Relaxed structures: BeHf on amorphous ZrO2

The learned potential PET-MAD made the oxide and the electrode by melting and quenching. DFT then relaxed the atoms toward forces of 0.1 eV/Å.

A periodic stack of oxide and electrode (Be40Hf39O84Zr42), relaxed in r2SCAN:
205
Lattice="10.5 0 0 0 10.5 0 0 0 25.9031" pbc="T T T"
Zr 1.1 5.986 0.403
Zr 9.579 9.338 0.683
O 3.518 0.218 0.843
O 8.152 7.653 0.787
Zr 10.055 2.348 0.9
Zr 6.969 1.032 1.024
O 0.491 0.446 1.131
O 5.394 2.555 1.116
O 0.588 4.207 1.135
O 0.315 7.716 1.344
O 5.229 8.268 1.407
O 8.14 2.805 1.475
O 4.999 5.494 1.737
Zr 6.915 4.5 1.847
O 2.712 2.42 1.868
O 7.967 9.861 1.884
O 2.237 5.958 2.194
O 2.677 8.689 2.305
Zr 2.077 0.122 2.384
Zr 7.099 7.987 2.424
Zr 4.032 7.101 2.688
O 7.793 5.973 2.819
O 6.052 0.89 2.937
O 0.043 2.495 2.926
Zr 4.457 2.364 3.114
Zr 1.49 4.077 3.073
Zr 1.097 7.617 3.353
O 6.07 3.692 3.542
O 0.54 9.589 3.619
O 0.196 5.74 3.697
O 5.657 7.321 3.831
O 3.101 0.853 3.989
O 3.327 3.924 3.998
O 8.675 0.75 4.22
O 8.255 8.148 4.239
O 2.826 7.259 4.41
O 8.61 4.156 4.699
Zr 9.698 2.469 4.777
Zr 9.049 6.204 4.825
Zr 6.738 0.712 4.879
O 1.029 3.388 5.041
O 5.08 2.002 5.21
O 5.298 9.769 5.195
Zr 9.643 9.661 5.31
Zr 6.566 4.019 5.476
O 0.193 7.74 5.517
Zr 6.41 7.991 5.713
Zr 3.801 0.414 5.935
O 7.205 5.936 5.939
O 0.05 0.939 5.977
O 7.515 2.256 6.139
Zr 2.84 3.833 6.074
O 7.632 9.787 6.203
O 4.784 4.529 6.309
O 1.82 5.502 6.527
Zr 2.51 7.424 6.451
O 4.59 7.397 6.511
O 2.534 9.506 6.649
O 2.661 1.951 6.968
Be 10.079 7.613 7.065
Hf 0.619 1.811 7.704
Be 5.094 4.383 7.821
Hf 7.995 6.041 8.088
Hf 7.165 2.142 8.187
Hf 7.759 9.155 8.221
Hf 0.82 5.169 8.294
Be 10.311 9.776 8.279
Hf 5.077 7.356 8.479
Hf 2.654 9.58 8.751
Be 5.116 0.207 8.853
Hf 3.472 2.414 8.987
Be 9.424 3.382 8.997
Be 8.988 0.705 9.209
Be 2.623 7.042 9.316
Be 3.569 5.08 9.365
Hf 0.046 7.697 9.779
Be 6.922 0.178 10.088
Hf 6.198 4.547 10.172
Hf 0.723 0.392 10.333
Be 1.157 3.443 10.327
Be 5.724 1.927 10.471
Be 4.875 9.036 10.497
Be 1.823 5.725 10.819
Be 4.297 6.692 10.922
Hf 7.065 7.381 10.858
Hf 9.342 5.195 10.954
Hf 8.413 2.129 11.246
Hf 3.701 0.696 11.443
Hf 2.285 8.53 11.611
Hf 8.905 9.616 11.731
Hf 3.721 3.889 11.89
Be 6.326 0.125 12.131
Hf 1.103 1.922 12.627
Be 5.724 2.246 12.67
Be 5.383 5.931 12.694
Be 3.142 6.367 12.652
Be 10.479 7.614 12.802
Hf 7.376 4.268 12.957
Be 0.682 9.831 13.175
Hf 0.926 5.114 13.31
Hf 4.858 8.385 13.312
Be 9.459 3.033 13.451
Be 7.611 1.78 13.602
Be 9.507 0.741 13.735
Be 2.775 10.267 13.735
Be 4.896 0.442 13.753
Hf 7.91 6.989 13.848
Be 5.157 4.383 14.209
Hf 3.031 2.511 14.497
Be 3.385 5.501 14.496
Be 9.768 8.949 14.539
Hf 7.229 9.978 14.608
Hf 1.992 7.89 14.724
Be 0.551 3.038 14.839
Be 9.369 4.707 14.843
Be 10.192 6.769 15.111
Hf 5.726 2.183 15.408
Be 7.237 4.411 15.439
Hf 0.898 0.394 15.599
Hf 8.781 2.371 15.94
Hf 5.688 6.381 16.013
Be 8.581 8.053 16.008
Be 4.127 4.237 16.12
Hf 4.191 10.128 16.166
Hf 1.525 5.222 16.444
Be 8.902 10.125 16.591
Be 0.785 2.602 16.823
Hf 8.619 5.737 17.101
Hf 3.143 2.18 17.397
Be 6.274 3.864 17.359
Hf 0.272 8.232 17.396
Hf 3.426 7.749 17.558
Hf 6.78 8.684 17.607
Be 2.035 10.215 17.773
Hf 6.792 1.211 17.999
Be 4.163 5.184 17.981
Be 10.344 3.7 18.195
Hf 10.006 1.03 18.465
O 6.588 3.294 18.843
O 8.381 5.423 19.243
O 3.299 2.087 19.436
Zr 6.376 6.062 19.434
O 0.473 7.729 19.387
O 4.511 4.8 19.47
Zr 3.964 10.24 19.494
O 7.004 8.132 19.57
O 5.675 0.946 19.806
O 8.274 1.343 19.751
O 10.171 3.648 19.779
O 3.154 8.284 19.755
Zr 10.387 5.893 19.945
O 1.719 5.018 20.018
O 0.621 1.147 20.201
Zr 5.039 2.888 20.332
Zr 8.194 3.334 20.28
Zr 3.317 6.304 20.308
Zr 1.112 9.566 20.337
Zr 1.634 2.951 20.527
Zr 7.357 9.991 20.458
O 9.358 9.507 20.758
O 5.213 6.809 21.003
O 6.614 4.458 21.119
O 2.692 0.031 21.431
O 3.493 3.334 21.62
O 6.165 2.178 21.926
O 10.056 6.053 21.886
O 5.79 9.676 21.928
O 8.829 3.126 22.29
O 2.82 6.095 22.263
O 1.074 3.602 22.412
O 0.975 8.588 22.361
Zr 5.692 7.774 22.664
Zr 9.418 9.115 22.767
O 7.949 0.133 22.865
O 7.757 7.832 22.906
Zr 6.487 3.884 23.204
O 0.05 0.365 23.306
Zr 2.118 0.215 23.392
Zr 2.912 4.053 23.432
Zr 10.033 4.738 23.435
O 3.917 8.351 23.409
Zr 5.906 0.814 23.48
O 4.971 5.236 23.561
O 7.984 5.203 23.563
Zr 2.155 7.446 23.59
Zr 9.06 1.675 23.757
O 4.806 2.703 24.048
O 4.047 0.291 24.198
O 2.225 2.104 24.31
O 1.465 5.528 24.261
O 7.187 2.245 24.387
O 9.462 8.589 24.746
Zr 7.984 6.861 24.842
O 5.861 7.496 24.781
O 2.046 9.262 24.803
O 10.014 3.091 24.857
O 9.795 5.947 25.195
O 3.378 4.251 25.54
O 6.067 10.448 25.489
Zr 4.808 5.764 25.595
Zr 4.155 9.121 25.581
O 3.14 7.077 25.652
O 8.863 0.79 25.796
Zr 3.716 2.122 25.768
O 6.81 5.209 25.835

A periodic stack of oxide and electrode (Be40Hf39O84Zr42), relaxed in r2SCAN:
205
Lattice="10.5 0 0 0 10.5 0 0 0 25.9945" pbc="T T T"
Zr 1.501 3.172 0.233
Zr 6.413 0.213 0.344
O 2.226 1.275 0.544
Zr 6.236 5.272 0.705
O 2.437 6.154 1.006
Zr 8.564 2.63 1.082
Zr 1.186 7.847 1.074
Zr 8.423 8.226 1.087
O 10.34 4.062 1.201
O 4.689 0.792 1.387
O 2.704 9.209 1.494
O 9.851 6.559 1.577
O 10.051 1.598 1.803
O 10.18 9.174 1.762
O 7.875 4.491 1.919
O 7.5 9.989 1.954
O 2.552 3.451 2.081
O 6.994 7.16 2.13
O 7.023 2.038 2.326
O 5.153 4.643 2.357
Zr 3.239 1.615 2.457
Zr 3.06 5.385 2.881
Zr 9.794 5.045 3.033
Zr 10.312 0.125 3.138
O 1.767 7.454 3.199
O 1.831 0.354 3.386
O 5.257 9.399 3.444
Zr 3.298 8.849 3.454
Zr 6.699 3.842 3.593
O 4.267 6.974 3.668
O 1.134 5.079 3.828
Zr 6.77 0.374 3.879
Zr 6.318 7.643 3.961
O 9.327 6.56 4.307
O 3.943 1.557 4.35
O 8.69 3.935 4.37
O 8.848 0.755 4.452
O 7.585 9.064 4.577
O 10.486 9.069 4.562
O 3.528 4.431 4.661
O 6.554 5.625 4.752
O 6.558 2.307 4.854
Zr 0.697 7.189 5.04
O 0.655 2.463 5.186
O 2.894 9.361 5.365
Zr 2.12 0.88 5.589
Zr 1.753 4.173 5.828
O 5.806 0.099 5.883
Zr 4.469 5.905 5.897
O 2.408 6.461 5.902
O 5.386 7.794 6.035
Zr 9.356 2.16 6.134
Zr 8.43 5.537 6.055
Zr 9.107 9.398 6.055
Zr 4.92 2.134 6.183
O 0.118 5.479 6.315
O 2.894 2.609 6.625
O 5.152 4.114 6.814
O 8.305 7.543 6.754
O 8.09 0.648 6.942
O 0.363 8.088 7.041
Hf 4.308 9.521 6.96
O 8.459 3.779 7.084
Be 6.652 0.075 7.216
Hf 6.419 7.128 7.833
Hf 1.548 6.287 7.986
Hf 1.083 9.761 8.152
Hf 3.028 1.53 8.465
Be 0.27 2.068 8.613
Hf 4.284 4.657 8.595
Hf 9.281 7.635 8.722
Be 5.372 0.637 8.857
Hf 8.592 0.676 8.987
Hf 9.018 4.297 8.991
Be 3.704 7.558 9.082
Be 1.418 3.841 9.429
Be 3.468 9.671 9.495
Be 5.418 2.496 9.767
Hf 6.384 8.968 9.831
Be 7.352 6.261 10.169
Be 5.189 6.639 10.171
Be 10.106 9.545 10.207
Be 0.197 5.857 10.32
Be 3.228 3.169 10.478
Be 6.605 0.877 10.634
Be 7.577 2.69 10.644
Be 9.709 2.56 10.757
Hf 1.286 1.131 10.881
Hf 2.821 5.744 11.027
Hf 1.559 8.329 10.979
Be 4.233 8.343 11.282
Hf 4.212 0.793 11.438
Hf 5.636 4.505 11.388
Be 0.771 3.879 11.644
Hf 8.974 7.7 11.812
Be 6.246 7.085 11.909
Hf 8.791 0.437 12.013
Be 6.363 2.078 12.417
Be 0.6 5.926 12.378
Hf 8.679 4.356 12.485
Hf 6.183 9.515 12.932
Hf 3.147 3.598 13.035
Be 0.909 10.038 12.999
Be 3.225 9.418 13.102
Be 2.388 1.157 13.311
Hf 4.231 6.707 13.635
Be 9.668 6.384 13.846
Hf 10.476 2.03 13.94
Hf 6.002 4.118 14.235
Hf 1.412 7.615 14.176
Hf 7.25 6.863 14.298
Hf 4.639 1.307 14.668
Hf 0.894 4.701 14.732
Hf 9.409 9.348 14.659
Hf 7.639 1.411 14.775
Be 4.477 8.97 14.977
Be 2.288 2.415 15.254
Be 6.939 9.285 15.418
Hf 2.163 10.285 15.483
Hf 8.562 4.424 15.688
Be 9.906 6.935 15.812
Hf 3.631 4.714 16.218
Be 5.452 7.517 16.201
Be 3.195 7.876 16.363
Be 10.338 0.681 16.513
Be 6.269 5.546 16.485
Be 1.632 6.428 16.5
Hf 6.064 2.857 16.887
Be 8.828 2.085 16.983
Be 8.205 10.425 16.985
Be 3.356 1.726 17.061
Hf 5.386 10.103 17.136
Hf 0.837 3.167 17.382
Be 10.291 5.777 17.373
Hf 7.882 7.79 17.42
Hf 0.602 8.586 17.564
Be 1.607 0.695 17.931
Be 3.015 9.662 17.858
O 0.11 4.91 18.569
Be 7.809 2.781 18.704
O 4.202 9.479 18.856
Hf 5.249 5.047 19.007
O 6.256 3.129 19.108
Zr 2.066 5.7 19.13
Hf 9.927 0.887 19.221
O 7.718 7.962 19.441
O 0.899 7.627 19.466
Zr 5.89 8.796 19.885
O 3.737 4.288 20.027
O 8.45 2.361 20.059
Zr 2.408 2.564 20.136
Zr 10.006 3.837 20.212
O 5.566 6.659 20.202
Zr 9.592 8.137 20.272
Zr 2.483 8.963 20.326
O 2.966 6.931 20.567
O 9.026 10.134 20.646
O 9.221 5.932 20.687
O 0.483 1.779 20.899
O 1.315 4.47 20.949
O 6.305 0.099 20.965
O 2.883 0.473 21.148
Zr 6.593 2.404 21.106
O 4.366 8.797 21.46
O 6.957 4.196 21.84
Zr 4.399 6.615 21.981
O 1.042 9.057 21.951
O 4.938 2.112 22.249
Zr 8.181 5.76 22.328
O 8.978 8.12 22.426
Zr 8.093 10.064 22.407
O 9.679 3.709 22.473
Zr 4.612 0.084 22.582
Zr 1.3 0.81 22.597
O 2.332 2.682 22.583
O 7.664 1.589 22.689
O 6.471 6.754 22.859
Zr 1.132 4.271 23.004
O 1.773 6.384 23.11
O 4.014 5.009 23.271
O 6.266 9.538 23.318
O 9.842 0.323 23.358
Zr 0.421 7.808 23.541
O 9.744 6.001 23.634
O 4.173 7.605 23.747
O 2.763 10.42 23.743
Zr 9.087 2.26 23.926
Zr 4.618 3.149 24.118
O 0.611 2.41 24.406
Zr 6.101 7.83 24.593
O 4.804 1.097 24.687
Zr 3.075 6.194 24.907
O 1.066 4.975 25.073
O 8.732 3.801 25.235
O 2.047 8.152 25.177
O 3.216 3.794 25.381
O 6.007 3.801 25.377
O 10.111 7.75 25.502
O 7.561 9.108 25.512
O 7.951 1.387 25.578
Zr 9.637 5.574 25.683
O 7.653 6.483 25.662
Zr 3.32 10.218 25.715
O 4.933 6.463 25.831
O 5.062 9.22 25.834

A periodic stack of oxide and electrode (Be40Hf39O84Zr42), relaxed in r2SCAN:
205
Lattice="10.5 0 0 0 10.5 0 0 0 25.9003" pbc="T T T"
O 2.516 2.204 0.126
Zr 7.192 9.512 0.25
Zr 7.231 2.257 0.297
O 9.021 3.355 0.33
Zr 3.741 4.112 0.292
O 5.067 2.384 0.609
O 5.376 5.366 0.649
O 1.265 8.102 0.558
O 2.318 5.455 0.883
O 0.486 0.737 1.002
O 9.292 8.994 0.953
O 8.162 0.671 1.245
O 5.62 0.065 1.324
O 2.95 10.26 1.431
O 7.783 5.794 1.605
O 0.74 3.305 1.795
O 7.088 3.131 2.142
O 10.31 5.778 2.074
O 4.362 7.952 2.164
O 7.014 8.319 2.186
Zr 2.091 1.681 2.293
Zr 5.826 6.611 2.298
Zr 9.024 7.403 2.303
O 3.393 3.539 2.357
Zr 9.127 3.957 2.424
Zr 1.97 8.7 2.405
Zr 9.636 0.14 2.544
Zr 5.33 2.309 2.822
Zr 1.748 4.91 2.947
O 0.014 8.638 3.122
Zr 4.973 9.69 3.109
O 9.485 2.065 3.274
O 2.08 6.897 3.316
O 1.223 0.159 3.382
O 3.812 0.977 3.394
O 6.328 0.813 3.754
O 0.119 4.285 4.23
O 8.143 4.429 4.157
O 5.835 6.183 4.241
O 3.197 9.078 4.226
O 8.745 7.303 4.332
O 1.925 2.418 4.43
O 5.068 3.315 4.49
O 8.962 10.325 4.501
O 5.918 9.075 4.801
O 2.715 5.152 4.89
Zr 2.339 0.354 5.188
Zr 9.971 2.424 5.278
Zr 9.47 5.614 5.324
Zr 2.577 7.25 5.365
Zr 7.186 0.129 5.476
Zr 6.649 4.078 5.529
Zr 9.958 8.768 5.504
O 7.777 2.221 5.666
O 0.554 6.838 5.691
Zr 3.331 3.454 5.775
Zr 6.303 7.424 5.916
O 0.571 0.965 6.147
O 1.527 9.071 6.058
O 3.756 1.381 6.222
O 7.557 5.821 6.261
O 7.892 8.761 6.41
O 4.306 7.444 6.455
O 4.891 4.376 6.797
O 6.413 0.686 7.317
O 1.992 3.305 7.342
Be 0.178 6.782 7.385
Be 3.709 0.887 7.663
Be 1.191 8.853 7.671
Hf 7.755 2.196 7.823
Hf 0.086 0.915 8.207
Hf 8.223 5.285 8.158
Hf 0.395 4.071 8.305
Hf 8.79 8.74 8.269
Hf 4.311 7.936 8.467
Be 2.432 2.509 8.715
Hf 5.401 4.394 8.75
Hf 5.812 10.454 9.15
Hf 1.82 7.048 9.648
Hf 2.663 10.393 9.713
Be 8.414 0.537 9.804
Be 9.615 6.73 9.781
Be 9.103 2.648 9.941
Be 4.186 2.212 9.956
Hf 6.85 6.983 10.031
Be 3.129 4.157 10.291
Be 4.255 6.139 10.432
Be 7.449 4.346 10.489
Be 9.696 4.664 10.588
Hf 10.334 9.328 10.742
Be 1.201 4.91 10.821
Hf 1.062 2.468 11.057
Hf 6.58 2.041 11.232
Be 5.125 4.347 11.442
Hf 4.038 8.463 11.538
Be 0.164 6.556 11.554
Be 4.549 0.518 11.673
Be 9.309 1.109 11.685
Hf 7.094 9.551 11.762
Be 8.876 3.147 11.963
Be 3.784 2.547 12.098
Be 8.415 5.5 12.058
Be 8.778 7.572 12.127
Be 1.55 8.211 12.161
Hf 2.748 5.858 12.58
Hf 2.009 0.349 12.83
Hf 6.03 6.458 12.878
Hf 10.491 4.612 13.277
Be 7.91 1.308 13.384
Be 0.247 7.193 13.446
Be 10.098 1.997 13.58
Be 4.757 4.1 13.552
Hf 9.617 9.687 13.584
Be 4.246 9.684 13.783
Hf 7.409 3.844 14.012
Hf 5.369 1.444 14.295
Hf 2.337 3.104 14.325
Be 4.258 7.537 14.431
Hf 8.612 6.62 14.686
Hf 6.78 9.073 14.726
Hf 1.825 8.574 14.753
Be 3.677 5.431 14.923
Be 1.454 5.73 15.078
Be 0.493 0.762 15.249
Be 2.792 0.652 15.275
Be 8.552 1.171 15.481
Be 4.747 3.675 15.658
Hf 6.021 6.029 15.913
Hf 9.924 3.723 15.968
Be 9.482 9.415 16.179
Hf 4.5 9.55 16.423
Be 1.544 1.94 16.577
Hf 3.108 7.07 16.835
Hf 0.082 6.899 17.007
Be 8.013 7.881 16.996
Hf 7.143 3.013 17.107
Hf 4.06 1.776 17.295
Hf 2.268 4.266 17.265
Be 8.243 5.7 17.257
Hf 1.681 9.954 17.414
Hf 7.098 10.305 17.765
Hf 9.867 1.4 17.903
Be 9.481 9.242 18.263
Be 9.558 4.44 18.437
O 1.513 6.725 18.534
Hf 5.739 7.576 18.606
O 6.293 3.342 18.945
O 4.182 1.672 19.329
O 2.884 4.425 19.263
O 2.167 9.84 19.43
O 9.973 8.37 19.537
Zr 4.225 10.055 19.511
Zr 7.257 5.045 19.555
O 6.397 9.752 19.687
O 0.035 1.62 19.95
Zr 3.112 6.468 19.851
Zr 4.536 3.581 20.091
O 9.283 4.558 20.094
Zr 10.492 6.42 20.296
O 4.523 7.943 20.317
Zr 0.359 10.103 20.325
O 6.911 6.955 20.383
Zr 8.032 8.741 20.463
Zr 10.373 3.156 21.226
O 1.68 7.527 21.173
O 0.979 4.936 21.448
O 6.086 4.228 21.531
O 9.109 10.128 21.613
O 3.764 5.547 21.668
O 9.234 7.179 21.722
O 3.989 10.428 21.706
O 3.81 2.826 21.916
Zr 5.54 6.659 21.959
O 1.387 10.134 22.125
O 6.569 1.206 22.371
O 6.952 8.68 22.439
O 9.003 2.626 22.48
O 1.379 2.624 22.595
Zr 2.664 1.049 22.787
Zr 2.447 4.478 22.906
Zr 2.252 8.284 22.932
O 4.306 8.037 22.952
Zr 5.447 9.927 23.043
Zr 8.502 0.81 23.136
Zr 5.634 2.942 23.059
O 6.97 6.156 23.406
Zr 8.616 7.6 23.596
O 4.423 1.266 23.918
O 2.24 6.38 23.87
O 0.368 8.065 24.026
O 4.064 4.069 24.187
O 10.245 1.109 24.449
O 8.792 9.498 24.407
O 2.384 10.115 24.451
O 6.801 3.639 24.639
O 1.112 4.256 24.691
O 7.112 0.788 24.79
O 9.337 6.088 24.925
O 5.278 9.483 25.002
Zr 0.205 9.712 25.333
Zr 7.306 5.544 25.407
Zr 0.907 6.308 25.393
O 7.254 7.601 25.43
Zr 0.423 2.625 25.662
Zr 4.09 0.454 25.823

A periodic stack of oxide and electrode (Be40Hf39O84Zr42), relaxed in r2SCAN:
205
Lattice="10.5 0 0 0 10.5 0 0 0 25.5814" pbc="T T T"
Zr 0.475 7.181 0.026
O 6.066 3.82 0.095
Zr 7.893 5.054 0.24
O 8.136 10.321 0.248
Zr 6.91 1.515 0.259
O 8.672 2.889 0.341
Zr 3.914 9.807 0.266
Zr 4.534 5.264 0.469
O 2.576 5.969 0.544
O 10.448 1.065 0.986
O 2.67 0.781 1.212
O 8.319 7.028 1.179
O 3.543 3.737 1.45
O 10.471 8.857 1.364
O 5.249 1.069 1.47
O 0.483 3.537 1.575
O 5.848 8.911 1.616
O 0.352 6.331 1.872
O 3.165 8.806 1.936
O 5.433 6.073 2.135
Zr 1.857 4.956 2.157
O 7.651 1.47 2.334
O 8.05 4.38 2.282
Zr 1.147 10.318 2.312
Zr 9.338 2.573 2.436
Zr 3.816 1.99 2.587
Zr 9.5 7.544 2.925
Zr 4.405 7.718 3.14
Zr 6.627 10.268 3.081
O 8.386 9.26 3.329
Zr 6.577 5.01 3.542
O 3.005 6.089 3.457
O 10.426 1.026 3.569
O 5.029 3.597 3.727
O 2.507 0.732 3.777
O 2.26 3.542 3.756
O 0.406 8.898 3.908
O 5.087 0.898 4.049
O 7.96 6.453 4.211
O 5.845 8.707 4.276
O 9.844 3.382 4.535
O 0.093 6.432 4.452
O 3.24 8.542 4.691
O 5.296 6.118 4.862
O 7.637 0.799 5.049
Zr 1.339 2.053 4.987
Zr 3.489 4.726 5.004
O 7.361 3.825 5.138
Zr 9.448 10.024 5.098
Zr 5.707 2.421 5.386
Zr 9.334 5.265 5.439
Zr 1.486 7.801 5.409
Zr 3.586 10.389 5.544
Zr 6.645 7.456 5.859
O 8.483 8.501 6.006
Hf 8.586 2.335 6.05
O 2.486 6.065 6.133
O 10.379 1.258 6.299
O 1.742 3.486 6.574
O 4.698 3.915 6.602
O 4.953 1.08 6.743
O 8.2 6.224 6.942
O 5.886 8.939 7.05
Hf 1.185 10.313 7.439
Hf 3.303 2.369 7.462
Hf 6.511 0.297 7.825
Hf 9.537 7.865 7.755
Hf 1.691 5.809 7.983
Hf 0.241 2.933 8.128
Be 9.099 0.411 8.232
Be 2.717 8.341 8.341
Hf 4.913 5.016 8.361
Be 8.117 2.265 8.484
Hf 7.927 5.043 8.61
Be 3.534 10.35 8.656
Hf 5.576 8.027 8.925
Be 1.969 1.402 9.457
Be 8.064 9.256 9.517
Be 3.357 6.736 9.839
Be 1.152 7.779 9.831
Be 3.893 1.563 9.948
Be 8.029 0.852 10.183
Hf 6.271 2.807 10.162
Be 9.057 2.797 10.303
Hf 10.332 5.244 10.283
Hf 0.043 10.38 10.253
Hf 2.845 3.918 10.378
Be 7.713 7.161 10.423
Be 0.569 2.52 10.696
Be 9.701 7.868 10.658
Hf 5.585 10.433 10.664
Hf 2.992 9.279 10.89
Hf 5.68 5.276 11.307
Be 4.449 2.049 11.948
Be 8.19 3.887 12.01
Be 7.229 1.335 12.131
Hf 8.137 9.352 12.106
Hf 2.276 6.431 12.238
Hf 5.467 7.812 12.187
Hf 2.074 1.31 12.35
Hf 0.399 4.173 12.713
Hf 9.672 1.528 12.805
Hf 0.61 9.016 12.752
Hf 8.796 6.487 12.874
Be 3.346 3.791 13.036
Be 4.483 5.508 13.495
Hf 6.136 3.021 13.58
Be 3.008 8.541 13.748
Hf 4.948 10.223 13.678
Be 3.757 1.954 14.249
Be 6.547 5.723 14.22
Be 6.895 8.437 14.363
Be 9.272 8.943 14.515
Hf 7.751 0.52 14.725
Be 2.615 5.558 14.677
Be 0.408 5.717 14.7
Be 2.327 0.189 14.796
Be 0.21 0.252 14.949
Hf 8.783 4.132 14.986
Hf 1.454 3.124 15.152
Hf 4.684 7.191 15.454
Be 5.402 1.309 15.554
Hf 4.524 4.084 15.651
Hf 1.26 7.907 15.721
Be 9.574 1.871 15.983
Hf 8.377 7.079 15.98
Be 3.655 9.539 16.046
Be 6.706 5.019 16.385
Be 0.046 5.361 16.719
Be 0.811 1.279 16.814
Be 1.726 10.056 16.842
Hf 3.364 1.618 17.016
Hf 6.14 9.588 17.014
Hf 9.524 9.78 17.05
Hf 7.072 2.446 17.057
Hf 2.509 5.434 17.293
Be 8.529 4.933 17.499
Be 0.733 3.301 17.596
Be 5.939 6.678 17.715
Be 3.742 8.014 17.716
Be 4.962 4.191 18.03
Zr 1.212 8.298 18.897
O 10.004 9.748 19.038
O 5.843 10.1 18.987
O 3.377 1.489 19.051
O 7.291 2.308 19.086
O 8.596 5.183 19.051
Zr 8.315 7.316 19.128
O 0.861 3.093 19.184
O 6.272 6.585 19.264
O 3.527 8.026 19.314
O 2.49 5.247 19.489
Zr 7.835 0.146 19.635
Zr 0.711 0.949 19.635
O 4.921 4.229 19.586
O 10.39 6.973 19.662
Zr 0.063 4.932 19.869
Zr 7.032 4.114 19.993
Zr 2.968 3.205 20.078
O 1.977 9.889 20.07
Zr 4.066 10.098 20.057
Zr 4.37 6.264 20.196
O 8.091 8.796 20.539
O 9.411 1.196 20.587
O 8.929 3.963 21.138
O 1.69 1.956 21.263
O 6.977 0.469 21.53
O 4.116 1.026 21.512
O 6.605 3.078 21.659
O 5.74 5.81 21.733
O 0.825 4.945 21.779
O 3.532 3.787 21.944
O 4.722 9.023 21.863
O 8.935 6.708 22.027
O 3.322 6.864 22.023
Zr 8.45 1.921 22.271
Zr 8.959 8.665 22.424
O 0.525 8.92 22.367
Zr 5.477 0.326 22.92
Zr 9.442 5.043 22.911
Zr 2.628 1.803 23.076
Zr 2.441 5.188 23.06
Zr 2.32 8.562 23.128
Zr 5.353 7.223 23.205
O 9.102 0.143 23.27
Zr 5.747 3.739 23.333
O 9.729 2.986 23.43
O 6.981 8.479 23.443
O 7.584 4.702 23.746
O 6.998 1.862 23.827
O 4.542 2.155 23.816
O 1.38 6.741 23.81
O 3.274 10.412 23.758
O 4.386 5.268 23.985
O 0.97 1.153 24.215
O 1.921 3.566 24.203
O 4.021 8.072 24.54
O 9.357 8.223 24.582
O 5.727 10.27 24.929
O 9.84 5.316 24.994
O 1.484 9.002 25.023
Zr 10.164 10.179 24.983
Zr 0.242 2.798 25.18
O 6.292 6.577 25.155
Zr 7.269 8.449 25.575
